Relaxed structures: Fm-3m Al(111) on P42/mnm Ti2N(110)

12 cells of Al(111) on 4 of Ti2N(110), with [3-2-1] along [1-11]; the film is strained by +4.3% and −1.6% in the plane and −0.7% along its normal. The learned potential PET-MAD placed the film on the substrate, for up to three pairs of terminations. DFT then relaxed up to 6 Å on each side of the interface, with the rest of the substrate held and the rest of the film rigid, and the same atoms of each slab alone.

The interface (Al72N32Ti64), relaxed in r2SCAN+rVV10:
168
Lattice="3.0236 6.9766 0 -9.0707 6.9766 0 0 0 40.32" pbc="T T F"
N -6.049 6.972 7.203
N -3.026 6.972 7.203
N -0.002 6.972 7.203
N 3.021 6.972 7.203
Ti -1.512 1.412 7.422
N -1.513 3.483 7.405
N 1.51 3.483 7.405
Ti -4.535 5.556 7.422
Ti -1.511 5.556 7.422
Ti 1.512 5.556 7.422
Ti -7.559 8.388 7.422
Ti -4.536 8.388 7.422
Ti -1.512 8.388 7.422
N -4.537 10.46 7.405
N -1.513 10.46 7.405
Ti -4.535 12.533 7.422
Ti -3.024 3.485 8.672
Ti 0 3.485 8.672
Ti -6.047 10.462 8.672
Ti -3.024 10.462 8.672
Ti -6.047 6.972 9.363
Ti -3.024 6.972 9.363
Ti 0 6.972 9.363
Ti -6.047 13.949 9.363
Ti -1.512 2.065 10.777
N -3.024 3.486 10.755
N -0.001 3.486 10.755
Ti -4.536 4.904 10.779
Ti -1.512 4.904 10.779
Ti 1.511 4.904 10.779
N -7.559 6.972 10.785
N -4.535 6.972 10.785
N -1.512 6.972 10.785
N 1.512 6.972 10.785
Ti -7.559 9.042 10.777
Ti -4.536 9.042 10.777
Ti -1.512 9.042 10.777
N -6.048 10.463 10.755
N -3.024 10.463 10.755
Ti -4.536 11.881 10.779
Ti 0 0 12.174
Ti -6.047 6.977 12.174
Ti -3.024 6.977 12.174
Ti 0 6.977 12.174
Ti -3.024 3.488 12.824
Ti 0 3.488 12.824
Ti -6.047 10.465 12.824
Ti -3.024 10.465 12.824
N 0 0 14.243
Ti -1.512 1.419 14.243
N -4.535 3.488 14.243
N -1.512 3.488 14.243
N 1.512 3.488 14.243
Ti -4.535 5.558 14.243
Ti -1.512 5.558 14.243
Ti 1.512 5.558 14.243
N -6.047 6.977 14.243
N -3.024 6.977 14.243
N 0 6.977 14.243
Ti -7.559 8.396 14.243
Ti -4.535 8.396 14.243
Ti -1.512 8.396 14.243
N -4.535 10.465 14.243
Ti -4.535 12.534 14.243
Ti -6.051 10.493 15.64
Ti -3.027 3.5 15.659
Ti -0.003 3.485 15.657
Ti -3.02 10.497 15.66
Ti -6.057 6.932 16.334
Ti -3.028 6.939 16.295
Ti -9.042 6.966 16.323
Ti 0.01 6.953 16.295
Ti -4.547 9.046 17.584
Ti -1.503 2.049 17.711
N -3.038 3.48 17.697
N -0.012 3.477 17.707
Ti -1.519 4.892 17.715
Ti 1.489 4.904 17.678
N -4.533 6.987 17.732
N -1.51 6.96 17.709
N 1.552 6.965 17.731
Ti -7.562 9.046 17.708
Ti -1.505 9.025 17.654
N -3.029 10.438 17.73
N -6.054 10.475 17.653
Ti -4.575 4.886 17.789
N -7.527 6.984 17.798
Ti -4.518 11.877 17.801
Ti 0.027 6.928 19.069
Ti -3.002 7.036 19.097
Ti -5.972 7.212 19.221
Ti -6.021 13.882 19.19
Ti -3.002 3.394 19.712
Ti -3.196 9.957 19.748
Ti -6.139 10.515 19.657
Ti -0.074 3.535 19.756
Al -4.551 5.366 20.609
Al -4.336 12.21 20.752
Al -1.435 1.378 20.922
Al -1.547 5.535 20.92
Al 1.383 5.532 20.96
Al -1.164 8.286 20.968
Al -7.692 8.617 20.968
Al -3.513 7.7 21.727
Al -5.221 9.696 21.973
Al -2.27 10.394 22.149
Al -2.413 3.377 22.27
Al -5.999 7.019 22.278
Al 0.408 3.626 22.594
Al -5.805 13.553 22.652
Al -1.31 7.824 23.8
Al -1.368 1.609 23.929
Al 0.956 5.961 23.957
Al -7.527 8.562 24.011
Al -1.557 5.022 24.08
Al -6.586 5.233 24.062
Al -3.974 6.487 24.065
Al -6.127 11.056 24.07
Al -3.744 9.325 24.157
Al -4.056 3.684 24.302
Al -0.217 1.644 26.353
Al -2.485 3.388 26.353
Al 0.035 4.551 26.353
Al -4.753 5.132 26.353
Al -2.233 6.295 26.353
Al -7.02 6.877 26.353
Al 0.287 7.458 26.353
Al -4.501 8.039 26.353
Al -1.981 9.202 26.353
Al -6.768 9.784 26.353
Al -4.249 10.946 26.353
Al -6.516 12.69 26.353
Al -0.889 3.195 28.632
Al 1.63 4.357 28.632
Al -3.157 4.939 28.632
Al -0.637 6.101 28.632
Al -5.425 6.683 28.632
Al 1.882 7.264 28.632
Al -2.905 7.846 28.632
Al -7.692 8.427 28.632
Al -0.385 9.008 28.632
Al -5.173 9.59 28.632
Al -2.653 10.752 28.632
Al -4.921 12.497 28.632
Al -1.781 1.808 30.904
Al 0.739 2.971 30.904
Al -4.049 3.552 30.904
Al -1.529 4.715 30.904
Al -6.316 5.296 30.904
Al 0.991 5.878 30.904
Al -3.797 6.459 30.904
Al -8.584 7.04 30.904
Al -1.277 7.622 30.904
Al -6.064 8.203 30.904
Al -3.545 9.366 30.904
Al -5.812 11.11 30.904
Al -0.171 1.593 33.206
Al -2.438 3.337 33.206
Al 0.081 4.5 33.206
Al -4.706 5.081 33.206
Al -2.186 6.244 33.206
Al -6.974 6.825 33.206
Al 0.333 7.407 33.206
Al -4.454 7.988 33.206
Al -1.934 9.151 33.206
Al -6.722 9.732 33.206
Al -4.202 10.895 33.206
Al -6.47 12.639 33.206

The strained slab of Fm-3m Al(111) alone (Al72), relaxed in r2SCAN+rVV10:
72
Lattice="3.0236 6.9766 0 -9.0707 6.9766 0 0 0 25.6" pbc="T T F"
Al -0.959 3.317 7.043
Al 1.561 4.479 7.043
Al -3.226 5.061 7.044
Al -0.707 6.224 7.043
Al -5.494 6.805 7.043
Al 1.813 7.386 7.043
Al -2.974 7.968 7.044
Al -7.761 8.549 7.043
Al -0.455 9.131 7.043
Al -5.242 9.712 7.043
Al -2.722 10.875 7.043
Al -4.99 12.619 7.043
Al -1.849 1.928 9.338
Al 0.671 3.091 9.338
Al -4.117 3.672 9.338
Al -1.597 4.835 9.338
Al -6.384 5.416 9.338
Al 0.922 5.998 9.338
Al -3.865 6.579 9.338
Al -8.652 7.16 9.338
Al -1.345 7.742 9.338
Al -6.132 8.323 9.338
Al -3.613 9.486 9.338
Al -5.88 11.23 9.338
Al -0.22 1.737 11.659
Al -2.487 3.481 11.659
Al 0.032 4.644 11.659
Al -4.755 5.226 11.659
Al -2.235 6.388 11.659
Al -7.023 6.97 11.659
Al 0.284 7.551 11.659
Al -4.503 8.132 11.659
Al -1.983 9.295 11.659
Al -6.771 9.877 11.659
Al -4.251 11.039 11.659
Al -6.519 12.784 11.659
Al -0.891 3.288 13.938
Al 1.628 4.45 13.938
Al -3.159 5.032 13.938
Al -0.639 6.194 13.938
Al -5.427 6.776 13.938
Al 1.88 7.357 13.938
Al -2.907 7.939 13.938
Al -7.695 8.52 13.938
Al -0.388 9.101 13.938
Al -5.175 9.683 13.938
Al -2.655 10.846 13.938
Al -4.923 12.59 13.938
Al -1.783 1.901 16.211
Al 0.736 3.064 16.211
Al -4.051 3.645 16.211
Al -1.531 4.808 16.211
Al -6.319 5.389 16.211
Al 0.988 5.971 16.211
Al -3.799 6.552 16.211
Al -8.586 7.133 16.211
Al -1.279 7.715 16.211
Al -6.067 8.296 16.211
Al -3.547 9.459 16.211
Al -5.815 11.203 16.211
Al -0.173 1.686 18.512
Al -2.441 3.43 18.512
Al 0.079 4.593 18.512
Al -4.708 5.174 18.512
Al -2.189 6.337 18.512
Al -6.976 6.918 18.512
Al 0.331 7.5 18.512
Al -4.456 8.081 18.512
Al -1.937 9.244 18.512
Al -6.724 9.825 18.512
Al -4.204 10.988 18.512
Al -6.472 12.732 18.512

The interface (Al72N32Ti64), relaxed in r2SCAN+rVV10:
168
Lattice="3.0236 6.9766 0 -9.0707 6.9766 0 0 0 40.32" pbc="T T F"
Ti -6.047 6.96 6.975
Ti -3.023 6.96 6.975
Ti 0 6.96 6.975
Ti -6.047 13.937 6.975
N -3.024 3.478 8.249
N 0 3.478 8.249
N -6.047 10.454 8.249
N -3.024 10.454 8.249
Ti -1.512 2.092 8.343
Ti -4.534 4.868 8.346
Ti -1.511 4.868 8.346
Ti 1.513 4.868 8.346
N -7.559 6.969 8.265
N -4.535 6.969 8.265
N -1.512 6.969 8.265
N 1.512 6.969 8.265
Ti -7.559 9.069 8.343
Ti -4.535 9.069 8.343
Ti -1.512 9.069 8.343
Ti -4.534 11.845 8.346
Ti -6.047 6.971 9.705
Ti -3.024 6.971 9.705
Ti 0 6.971 9.705
Ti -6.047 13.948 9.705
Ti -3.024 3.485 10.376
Ti 0 3.485 10.376
Ti -6.047 10.462 10.376
Ti -3.024 10.462 10.376
Ti -1.512 1.411 11.774
N -1.512 3.483 11.783
Ti -4.535 5.558 11.774
Ti -1.512 5.558 11.774
Ti 1.512 5.558 11.774
N -6.047 6.974 11.77
N -3.024 6.974 11.77
N 0 6.974 11.77
N 3.024 6.974 11.77
Ti -7.559 8.388 11.774
Ti -4.535 8.388 11.774
Ti -1.512 8.388 11.774
N -7.559 10.46 11.783
N -4.535 10.46 11.783
N -1.512 10.46 11.783
Ti -4.535 12.534 11.774
Ti -3.024 3.488 13.181
Ti 0 3.488 13.181
Ti -6.047 10.465 13.181
Ti -3.024 10.465 13.181
Ti 0 0 13.831
Ti -6.047 6.977 13.831
Ti -3.024 6.977 13.831
Ti 0 6.977 13.831
Ti -1.501 2.058 15.205
N -7.561 6.974 15.244
N -4.537 6.973 15.238
N -1.508 6.972 15.239
N 1.514 6.973 15.246
Ti -7.553 9.036 15.211
Ti -4.529 9.036 15.209
Ti -1.505 9.034 15.204
N -3.023 10.465 15.249
N -3.022 3.485 15.251
N 0.001 3.487 15.26
Ti -4.539 4.89 15.294
Ti -1.515 4.889 15.302
Ti 1.504 4.892 15.304
N -6.048 10.465 15.255
Ti -4.543 11.87 15.295
Ti -6.048 7.024 16.645
Ti -3.023 7.024 16.637
Ti 0 0.048 16.657
Ti 0.003 7.023 16.65
Ti -3.015 3.343 17.319
Ti 0.003 3.353 17.34
Ti -6.05 10.343 17.329
Ti -3.023 10.335 17.317
Ti -4.526 5.482 18.566
Ti -1.514 5.473 18.567
Ti 1.518 5.483 18.602
Ti -4.524 12.469 18.598
N -6.043 6.909 18.719
N -3.023 6.898 18.71
N -0.005 6.891 18.733
N -4.525 10.39 18.718
N -1.512 10.376 18.704
N -6.043 13.88 18.747
N -1.504 3.398 18.75
Ti -4.528 8.297 18.832
Ti -1.513 8.282 18.846
N -7.558 10.39 18.757
Ti -1.526 1.312 18.869
Ti -7.552 8.308 18.859
Ti -3.049 3.531 20.093
Ti -6.016 10.525 20.115
Ti -3.005 10.493 20.108
Ti 0 3.527 20.161
Al -0.071 6.43 20.711
Al -3.022 6.5 20.7
Al -5.991 6.59 20.677
Al -6.02 13.607 20.724
Al -1.682 1.605 21.736
Al -4.493 8.74 21.707
Al -1.559 8.675 21.708
Al -7.423 8.787 21.83
Al -4.411 11.689 22.045
Al -4.55 4.603 22.118
Al -1.677 4.375 22.208
Al 1.629 4.692 22.15
Al -3.16 6.824 23.619
Al -2.94 9.787 24.044
Al 1.625 6.449 24.138
Al -7.948 7.418 24.127
Al -0.653 8.062 24.182
Al -5.425 8.553 24.224
Al -1.142 2.262 24.276
Al -5.695 5.706 24.263
Al 1.338 3.293 24.369
Al -3.373 3.934 24.379
Al -0.805 5.258 24.389
Al -5.3 11.501 24.404
Al 0.473 2.01 26.563
Al -1.795 3.754 26.563
Al 0.725 4.917 26.563
Al -4.062 5.498 26.563
Al -1.543 6.661 26.563
Al -6.33 7.243 26.563
Al 0.977 7.824 26.563
Al -3.81 8.405 26.563
Al -1.291 9.568 26.563
Al -6.078 10.15 26.563
Al -3.558 11.312 26.563
Al -5.826 13.056 26.563
Al -0.451 0.654 28.843
Al -2.718 2.398 28.843
Al -0.199 3.561 28.843
Al -4.986 4.142 28.843
Al -2.466 5.305 28.843
Al -7.254 5.886 28.843
Al 0.053 6.468 28.843
Al -4.734 7.049 28.843
Al -2.214 8.212 28.843
Al -7.002 8.793 28.843
Al -4.482 9.956 28.843
Al -6.75 11.7 28.843
Al -1.091 2.174 31.115
Al 1.429 3.337 31.115
Al -3.358 3.918 31.115
Al -0.839 5.081 31.115
Al -5.626 5.662 31.115
Al 1.681 6.244 31.115
Al -3.106 6.825 31.115
Al -7.894 7.407 31.115
Al -0.587 7.988 31.115
Al -5.374 8.569 31.115
Al -2.854 9.732 31.115
Al -5.122 11.476 31.115
Al 0.52 1.959 33.416
Al -1.748 3.703 33.416
Al 0.772 4.866 33.416
Al -4.016 5.447 33.416
Al -1.496 6.61 33.416
Al -6.283 7.191 33.416
Al 1.024 7.773 33.416
Al -3.764 8.354 33.416
Al -1.244 9.517 33.416
Al -6.031 10.098 33.416
Al -3.512 11.261 33.416
Al -5.779 13.005 33.416
